Relaxed point defects in ScPtSb (F-43m)

Each is one defect in a periodic cell, named by the atoms that it adds and removes. Nearby atoms may have rearranged, and its site needn't be the most stable one. Unless it was free, the lattice is the bulk crystal's, which may come from another functional.

One Sc vacancy (Pt20Sb20Sc19), relaxed in r2SCAN:
59
Lattice="-3.176 6.3521 9.5281 9.5281 6.3521 3.176 3.176 6.3521 -9.5281" pbc="T T T"
Pt 4.831 8.004 -7.877
Sb 3.181 6.346 -6.456
Sb 6.377 9.543 -6.339
Pt 1.598 7.923 -4.775
Pt 11.054 11.048 -4.694
Sc 3.171 6.342 -3.204
Sb 3.187 9.51 -3.2
Sc 6.351 9.526 -3.174
Sc 9.537 12.698 -3.185
Sb 9.516 9.51 -3.148
Pt 1.649 11.048 -1.654
Pt 1.578 4.762 -1.583
Pt 4.761 7.934 -1.601
Pt 7.925 11.119 -1.584
Sb -0.001 3.084 0.002
Sc 3.17 3.172 0.006
Sc -0.001 6.35 0.002
Sb 3.179 6.351 -0.006
Sc 6.362 6.355 0.011
Sc 3.162 9.533 -0.005
Sb 6.326 9.543 -0.01
Sc 9.521 9.519 0.015
Sb -0.001 9.617 0.002
Sb 3.07 12.706 -0.004
Sc 6.322 12.711 0.006
Sb 9.52 12.703 -0.002
Sc 9.532 15.88 0.007
Pt 7.872 8.004 1.528
Pt 4.776 4.778 1.6
Pt 1.584 7.939 1.581
Pt 4.751 11.13 1.579
Pt 7.942 14.291 1.599
Sc 0.006 3.167 3.164
Sb 0.007 6.35 3.181
Sc 3.205 6.359 3.173
Sb 6.457 6.354 3.183
Sc -0.006 9.528 3.173
Sb 3.179 9.528 3.176
Sc 6.357 9.525 3.173
Sc 3.164 12.707 3.168
Sb 6.348 12.703 3.185
Sc 6.365 15.886 3.185
Pt 1.602 4.767 4.763
Pt 4.77 7.935 4.76
Pt 1.582 11.118 4.759
Pt 7.948 11.114 4.763
Pt 4.766 14.286 4.78
Sc -0.01 6.346 6.365
Sb 3.175 6.357 6.354
Sb -0.003 9.525 6.35
Sc 3.175 9.526 6.354
Sb 6.353 9.525 6.357
Sb 3.175 12.695 6.354
Sc 6.356 12.694 6.383
Pt 1.581 7.935 7.947
Pt 4.769 11.118 7.949
Pt 7.929 14.275 7.955
Sb 3.172 9.527 9.532
Sb 6.346 12.698 9.635
